Relaxed structures from a DFT study of AlH(CH3)Cl adsorbed on Al/Ni-terminated NiAl(110)

They can include metastable forms and reference structures, such as a clean host or a free molecule. Learned potentials proposed many of the starting structures, and made any amorphous part.

A slab (Al33CClH4Ni32), relaxed in rev-vdW-DF2 with the first 32 atoms held:
71
Lattice="9.9787 0 0 -3.3262 9.408 0 0 0 25" pbc="T T F"
Ni 0 0 6
Al 2.495 0 6
Ni 4.989 0 6
Al 7.484 0 6
Al -0.832 2.352 6
Ni 1.663 2.352 6
Al 4.158 2.352 6
Ni 6.652 2.352 6
Ni -1.663 4.704 6
Al 0.832 4.704 6
Ni 3.326 4.704 6
Al 5.821 4.704 6
Al -2.495 7.056 6
Ni 0 7.056 6
Al 2.495 7.056 6
Ni 4.989 7.056 6
Al 0.832 1.176 8.037
Ni 3.326 1.176 8.037
Al 5.821 1.176 8.037
Ni 8.316 1.176 8.037
Ni 0 3.528 8.037
Al 2.495 3.528 8.037
Ni 4.989 3.528 8.037
Al 7.484 3.528 8.037
Al -0.832 5.88 8.037
Ni 1.663 5.88 8.037
Al 4.158 5.88 8.037
Ni 6.653 5.88 8.037
Ni -1.663 8.232 8.037
Al 0.832 8.232 8.037
Ni 3.326 8.232 8.037
Al 5.821 8.232 8.037
Al 2.485 0.005 10.047
Ni 9.97 0.008 10.029
Al 4.154 2.347 10.03
Ni 6.662 2.347 10.023
Al -0.825 2.365 10.05
Ni 1.665 2.354 10.033
Ni -1.659 4.709 10.031
Ni 0 7.04 10.021
Al 7.476 7.062 10.031
Al 0.832 4.702 10.066
Ni 3.325 4.722 10.066
Al 5.827 4.702 10.058
Ni 4.956 7.048 10.11
Al 2.499 7.069 10.065
Ni 1.681 9.397 10.069
Al 4.15 9.394 10.082
Ni 4.978 3.484 11.945
Ni 3.32 1.198 11.968
Ni 8.336 1.22 11.956
Ni -0.009 3.532 11.992
Ni 1.673 5.931 12.011
Ni 6.687 5.906 11.954
Ni -1.7 8.229 11.964
Al 5.816 1.197 12.139
Ni 3.28 8.227 12.145
Al 0.739 8.254 12.08
Al 5.825 8.251 12.136
Al 0.83 1.182 12.168
Al 2.474 3.538 12.157
Al 7.475 3.54 12.162
Al 4.22 5.805 12.246
Al -0.82 5.885 12.173
H 3.417 8.505 13.67
Al 2.405 6.987 14.107
Cl 4.21 5.739 14.737
H 0.545 8.159 15.453
C 1.337 7.43 15.687
H 0.854 6.527 16.09
H 1.975 7.856 16.477

A slab (Al33CClH4Ni32), relaxed in rev-vdW-DF2 with the first 32 atoms held:
71
Lattice="9.9787 0 0 -3.3262 9.408 0 0 0 25" pbc="T T F"
Ni 0 0 6
Al 2.495 0 6
Ni 4.989 0 6
Al 7.484 0 6
Al -0.832 2.352 6
Ni 1.663 2.352 6
Al 4.158 2.352 6
Ni 6.652 2.352 6
Ni -1.663 4.704 6
Al 0.832 4.704 6
Ni 3.326 4.704 6
Al 5.821 4.704 6
Al -2.495 7.056 6
Ni 0 7.056 6
Al 2.495 7.056 6
Ni 4.989 7.056 6
Al 0.832 1.176 8.037
Ni 3.326 1.176 8.037
Al 5.821 1.176 8.037
Ni 8.316 1.176 8.037
Ni 0 3.528 8.037
Al 2.495 3.528 8.037
Ni 4.989 3.528 8.037
Al 7.484 3.528 8.037
Al -0.832 5.88 8.037
Ni 1.663 5.88 8.037
Al 4.158 5.88 8.037
Ni 6.653 5.88 8.037
Ni -1.663 8.232 8.037
Al 0.832 8.232 8.037
Ni 3.326 8.232 8.037
Al 5.821 8.232 8.037
Ni 0.001 0.002 10.023
Al 7.492 0 10.045
Al 4.152 2.338 10.04
Al 9.144 2.346 10.042
Ni 6.64 2.356 10.032
Ni -1.654 4.704 10.023
Al -2.485 7.061 10.045
Ni 0.004 7.055 10.022
Al 2.504 7.055 10.049
Al -0.833 9.397 10.044
Ni 1.668 9.403 10.021
Ni 1.677 2.359 10.068
Al 0.832 4.702 10.053
Ni 3.335 4.693 10.109
Al 5.832 4.714 10.052
Ni 4.99 7.041 10.065
Ni 1.674 5.891 11.943
Ni 3.334 1.131 11.95
Ni 8.324 1.171 11.97
Ni -0.029 3.507 11.957
Ni 5.024 3.481 11.954
Ni 6.692 5.904 11.956
Ni -1.647 8.224 11.978
Ni 3.348 8.239 11.96
Al 0.832 1.155 12.158
Al 5.836 1.164 12.155
Al 7.48 3.526 12.155
Al -0.812 5.874 12.162
Al 0.85 8.221 12.161
Al 5.842 8.242 12.155
Al 2.453 3.514 12.259
Al 4.184 5.881 12.301
H 2.598 3.451 14.014
Al 4.337 3.467 14.223
Cl 4.304 5.727 14.736
H 4.572 1.369 15.671
C 4.867 2.423 15.789
H 5.959 2.454 15.929
H 4.395 2.815 16.703
